Relaxed structures from a DFT study of atomic H adsorbed on bare hexagonal La2O3(0001)

They can include metastable forms and reference structures, such as a clean host or a free molecule. Learned potentials proposed many of the starting structures, and made any amorphous part.

A slab (HLa36O54, net moment 1 μB), relaxed in r2SCAN+rVV10 with the first 45 atoms held:
91
Lattice="11.7859 0 0 -5.893 10.2069 0 0 0 27" pbc="T T F"
O 1.963 1.134 5
O 5.891 1.134 5
O 9.82 1.134 5
O -0.001 4.536 5
O 3.927 4.536 5
O 7.856 4.536 5
O -1.966 7.938 5
O 1.963 7.938 5
O 5.891 7.938 5
La -0.001 2.267 5.603
La 3.928 2.267 5.603
La 7.856 2.267 5.603
La -1.965 5.67 5.603
La 1.963 5.67 5.603
La 5.892 5.67 5.603
La -3.93 9.072 5.603
La -0.001 9.072 5.603
La 3.928 9.072 5.603
O 3.926 0 7.106
O 7.855 0 7.106
O 11.784 0 7.106
O 1.962 3.402 7.106
O 5.891 3.402 7.106
O 9.819 3.402 7.106
O -0.002 6.805 7.106
O 3.926 6.805 7.106
O 7.855 6.805 7.106
La 1.96 1.131 8.585
La 5.888 1.131 8.585
La 9.817 1.131 8.585
La -0.005 4.533 8.585
La 3.924 4.533 8.585
La 7.853 4.533 8.585
La -1.969 7.936 8.585
La 1.96 7.936 8.585
La 5.888 7.936 8.585
O -0.004 2.265 9.241
O 3.924 2.265 9.241
O 7.853 2.265 9.241
O -1.968 5.668 9.241
O 1.96 5.668 9.241
O 5.889 5.668 9.241
O -3.933 9.07 9.241
O -0.004 9.07 9.241
O 3.924 9.07 9.241
O 9.802 1.107 11.021
O 7.896 4.547 10.978
O -0.03 4.562 10.982
O -1.966 7.908 10.988
O 1.992 1.137 11.073
O 5.876 1.133 11.082
O 3.909 4.5 11.104
O 1.966 7.941 11.054
O 5.873 7.965 11.055
La -0.015 2.287 11.685
La 7.856 2.301 11.677
La -1.972 5.673 11.677
La 1.929 5.654 11.683
La 5.924 5.655 11.7
La -3.901 9.053 11.688
La -0.036 9.052 11.686
La 3.919 9.073 11.667
La 3.936 2.25 11.757
O 6.17 3.55 13.112
O 7.819 6.798 13.142
O -1.972 9.948 13.12
O 7.858 0.046 13.247
O -1.897 3.312 13.232
O 1.615 3.481 13.208
O 0.001 6.775 13.178
O 3.936 6.771 13.227
O -0.02 0.166 13.282
O 3.951 2.28 14.423
La 1.975 1.077 14.635
La 5.963 1.089 14.657
La 9.742 1.096 14.654
La 7.826 4.522 14.716
La 0 4.622 14.675
La 3.913 4.623 14.687
La -1.971 7.95 14.693
La 1.964 7.945 14.676
La 5.877 7.925 14.687
O -1.985 5.682 15.239
O -3.952 9.07 15.239
O 7.843 2.245 15.332
O 1.957 5.717 15.289
O 5.871 5.686 15.327
O 0.012 9.067 15.28
O 3.92 9.067 15.271
O -0.063 2.263 15.687
H 0.169 2.256 16.628

A slab (HLa36O54, net moment 1 μB), relaxed in r2SCAN+rVV10 with the first 45 atoms held:
91
Lattice="11.7859 0 0 -5.893 10.2069 0 0 0 27" pbc="T T F"
O 1.963 1.134 5
O 5.891 1.134 5
O 9.82 1.134 5
O -0.001 4.536 5
O 3.927 4.536 5
O 7.856 4.536 5
O -1.966 7.938 5
O 1.963 7.938 5
O 5.891 7.938 5
La -0.001 2.267 5.603
La 3.928 2.267 5.603
La 7.856 2.267 5.603
La -1.965 5.67 5.603
La 1.963 5.67 5.603
La 5.892 5.67 5.603
La -3.93 9.072 5.603
La -0.001 9.072 5.603
La 3.928 9.072 5.603
O 3.926 0 7.106
O 7.855 0 7.106
O 11.784 0 7.106
O 1.962 3.402 7.106
O 5.891 3.402 7.106
O 9.819 3.402 7.106
O -0.002 6.805 7.106
O 3.926 6.805 7.106
O 7.855 6.805 7.106
La 1.96 1.131 8.585
La 5.888 1.131 8.585
La 9.817 1.131 8.585
La -0.005 4.533 8.585
La 3.924 4.533 8.585
La 7.853 4.533 8.585
La -1.969 7.936 8.585
La 1.96 7.936 8.585
La 5.888 7.936 8.585
O -0.004 2.265 9.241
O 3.924 2.265 9.241
O 7.853 2.265 9.241
O -1.968 5.668 9.241
O 1.96 5.668 9.241
O 5.889 5.668 9.241
O -3.933 9.07 9.241
O -0.004 9.07 9.241
O 3.924 9.07 9.241
O 1.982 1.118 11.016
O 5.889 1.134 11.035
O 9.796 1.119 11.017
O 3.898 4.519 11.037
O 7.878 4.519 11.038
O -0.004 4.558 11.018
O -1.97 7.935 11.033
O 1.962 7.935 11.034
O 5.889 7.964 11.034
La -0.004 2.265 11.681
La 3.926 2.262 11.683
La 7.851 2.262 11.683
La -1.966 5.673 11.684
La 1.958 5.673 11.685
La 5.888 5.669 11.694
La -3.929 9.069 11.683
La -0.004 9.069 11.682
La 3.921 9.069 11.683
O 5.888 3.453 13.14
O 3.975 6.779 13.136
O 7.807 6.78 13.138
O -0.005 0.148 13.219
O -1.835 3.318 13.222
O 1.826 3.315 13.22
O -0.005 6.814 13.165
O -1.964 10.201 13.17
O 1.955 10.2 13.17
La 2.024 1.096 14.65
La 5.888 1.116 14.663
La 9.752 1.094 14.65
La 3.946 4.543 14.684
La 7.835 4.543 14.685
La -0.004 4.604 14.653
La -1.956 7.944 14.663
La 1.946 7.945 14.663
La 5.889 7.917 14.685
O 3.942 2.266 15.181
O 7.835 2.265 15.182
O -1.978 5.681 15.172
O 1.971 5.682 15.166
O -3.925 9.056 15.183
O 3.916 9.055 15.183
O 5.89 5.668 15.295
O -0.005 9.071 15.25
O -0.005 2.258 15.628
H -0.009 2.272 16.597

A slab (HLa36O54, net moment 1 μB), relaxed in r2SCAN+rVV10 with the first 45 atoms held:
91
Lattice="11.7859 0 0 -5.893 10.2069 0 0 0 27" pbc="T T F"
O 1.963 1.134 5
O 5.891 1.134 5
O 9.82 1.134 5
O -0.001 4.536 5
O 3.927 4.536 5
O 7.856 4.536 5
O -1.966 7.938 5
O 1.963 7.938 5
O 5.891 7.938 5
La -0.001 2.267 5.603
La 3.928 2.267 5.603
La 7.856 2.267 5.603
La -1.965 5.67 5.603
La 1.963 5.67 5.603
La 5.892 5.67 5.603
La -3.93 9.072 5.603
La -0.001 9.072 5.603
La 3.928 9.072 5.603
O 3.926 0 7.106
O 7.855 0 7.106
O 11.784 0 7.106
O 1.962 3.402 7.106
O 5.891 3.402 7.106
O 9.819 3.402 7.106
O -0.002 6.805 7.106
O 3.926 6.805 7.106
O 7.855 6.805 7.106
La 1.96 1.131 8.585
La 5.888 1.131 8.585
La 9.817 1.131 8.585
La -0.005 4.533 8.585
La 3.924 4.533 8.585
La 7.853 4.533 8.585
La -1.969 7.936 8.585
La 1.96 7.936 8.585
La 5.888 7.936 8.585
O -0.004 2.265 9.241
O 3.924 2.265 9.241
O 7.853 2.265 9.241
O -1.968 5.668 9.241
O 1.96 5.668 9.241
O 5.889 5.668 9.241
O -3.933 9.07 9.241
O -0.004 9.07 9.241
O 3.924 9.07 9.241
O 5.888 1.114 11.045
O 3.943 4.548 10.985
O 7.834 4.548 10.985
O -1.948 7.946 11.037
O 1.939 7.946 11.037
O 5.888 7.923 10.997
O 1.934 1.126 11.081
O 9.843 1.126 11.08
O -0.004 4.529 11.075
La -0.004 2.306 11.712
La 3.925 2.298 11.693
La 7.852 2.298 11.692
La -2 5.657 11.702
La 1.992 5.657 11.702
La 5.889 5.666 11.691
La -3.919 9.031 11.667
La 3.91 9.031 11.667
La -0.004 9.07 11.683
O 5.888 9.824 13.083
O 5.889 3.394 13.16
O 2.184 3.531 13.16
O 9.594 3.531 13.159
O -0.004 6.812 13.21
O 3.918 6.792 13.174
O 7.86 6.792 13.174
O 3.902 0.049 13.266
O 7.876 0.049 13.265
H -0.004 0.483 13.585
O -0.004 1.918 14.235
La -0.004 4.514 14.65
La 5.889 1.127 14.686
La 3.905 4.533 14.72
La 7.872 4.533 14.719
La -1.942 7.908 14.695
La 1.933 7.908 14.695
La 2.16 1.097 14.8
La 9.617 1.097 14.8
La 5.889 7.877 14.793
O -1.91 5.657 15.274
O 1.901 5.657 15.274
O 5.889 5.655 15.316
O 3.907 9.05 15.31
O -3.916 9.05 15.31
O -0.004 9.064 15.293
O 3.997 2.284 15.381
O 7.781 2.284 15.382
